Relaxed surfaces of PtPdAg2S4 (C2/m)

Miller indices refer to the conventional cell with roughly a = 15.1 Å, b = 3.5 Å, c = 7.1 Å, beta = 121.0°. A slab's termination, or an adsorbate's site, needn't be the most stable one. Unless it was free, the lattice is the bulk crystal's, which may come from another functional.

A (10-1) slab (8 Ag, 4 Pd, 4 Pt and 16 S atoms), relaxed in r2SCAN with the first 14 atoms held:
32
Lattice="3.524 0 0 0 12.9362 0 0 0 27.801" pbc="T T F"
S 1.762 11.455 11.45
Ag 1.762 3.481 11.486
Pt 0 0 12.119
Pd 0 6.468 12.119
S 1.762 1.481 12.789
Ag 1.762 9.455 12.753
S 1.762 7.169 13.477
S 0 12.049 14.324
S 0 4.801 15.012
Ag 0 9.763 15.048
Pt 1.762 6.282 15.682
Pd 1.762 12.75 15.682
Ag 0 2.801 16.315
S 0 7.763 16.351
S 0 12.483 7.07
S 0 5.133 7.969
Ag 0 10.423 8.241
Pd 1.762 0.067 8.525
Pt 1.762 6.572 8.599
S 0 8.084 8.573
Ag 0 3.089 9.194
S 0 0.81 9.879
S 1.762 5.792 10.79
S 0 0.49 17.012
S 1.762 5.472 17.922
Ag 1.762 3.193 18.607
S 1.762 11.134 19.228
Pt 0 12.646 19.202
Pd 0 6.215 19.276
Ag 1.762 8.795 19.56
S 1.762 1.149 19.832
S 1.762 6.736 20.731

A (20-1) slab (6 Ag, 3 Pd, 3 Pt and 12 S atoms), relaxed in r2SCAN with the first 8 atoms held:
24
Lattice="3.524 0 0 1.762 7.2217 0 0 0 31.4227" pbc="T T F"
Ag 1.762 3.666 13.581
S 3.524 6.697 13.668
Pd 3.524 0.755 14.503
S 1.762 2.034 15.338
Ag 3.524 5.065 15.426
S 3.524 3.968 17.546
Pt 1.762 2.35 17.694
S 3.524 0.731 17.842
S 3.524 3.405 7.31
Ag 1.762 1.233 7.857
Pd 1.762 4.759 8.202
S 3.524 6.17 8.883
Ag 3.524 2.504 9.585
S 3.524 0.821 11.287
Pt 3.524 6.417 11.291
S 1.762 4.785 11.44
S 1.762 2.655 20.05
Ag 1.762 6.952 20.022
Pd 3.524 3.928 20.885
S 1.762 5.206 21.675
Ag 1.762 1.124 21.899
Pt 1.762 5.481 23.933
S 3.524 7.068 23.905
S 3.524 4.074 24.513
